Relaxed point defects in SrBiPb2 (Cmcm)

Each is one defect in a periodic cell, named by the atoms that it adds and removes. Nearby atoms may have rearranged, and its site needn't be the most stable one. Unless it was free, the lattice is the bulk crystal's, which may come from another functional.

One Bi vacancy (Bi11Pb24Sr12), relaxed in r2SCAN+rVV10:
47
Lattice="9.7511 0 -4.5237 -2.4378 -11.8786 0 -4.8756 -23.7572 -13.5712" pbc="T T T"
Sr 2.478 -25.594 -16.972
Pb -2.454 -31.439 -14.656
Pb -2.37 -28.439 -14.681
Pb 2.528 -28.449 -14.707
Bi 0.007 -25.012 -14.709
Sr 2.434 -21.975 -14.708
Pb 4.812 -19.543 -14.731
Pb 0.067 -27.939 -12.453
Sr 2.592 -25.555 -12.545
Bi -0.04 -22.757 -12.455
Pb -4.958 -30.995 -12.435
Pb -4.827 -28.003 -12.448
Sr -2.457 -25.557 -12.432
Bi 4.854 -22.547 -12.405
Pb 2.385 -19.085 -12.41
Bi -4.867 -24.396 -10.359
Bi 0.077 -25.041 -10.18
Sr 2.376 -22.022 -10.185
Sr -2.464 -21.947 -10.193
Pb -0.037 -19.57 -10.189
Pb 4.815 -19.56 -10.153
Pb 0.095 -16.569 -10.201
Pb 4.943 -16.544 -10.179
Sr -0.114 -13.635 -8.024
Bi 7.299 -10.673 -7.952
Pb -2.52 -19.141 -7.902
Pb 2.346 -19.055 -7.931
Pb -2.37 -16.171 -7.892
Pb 2.471 -16.024 -7.926
Bi 2.429 -10.889 -7.913
Sr 5.014 -13.656 -7.8
Pb 0.088 -16.562 -5.662
Bi -2.433 -12.935 -5.655
Pb 2.418 -7.711 -5.687
Pb 7.257 -7.645 -5.654
Pb 7.384 -4.672 -5.655
Bi 2.374 -13.146 -5.643
Sr 0.029 -10.122 -5.649
Sr 4.876 -10.097 -5.644
Pb -2.398 -16.166 -3.412
Bi 2.468 -10.857 -3.384
Pb -0.029 -7.257 -3.413
Pb 4.748 -7.251 -3.404
Pb 4.889 -4.227 -3.371
Sr -0.129 -13.654 -3.288
Sr -0.022 -10.055 -1.126
Bi -2.431 -12.505 -0.941
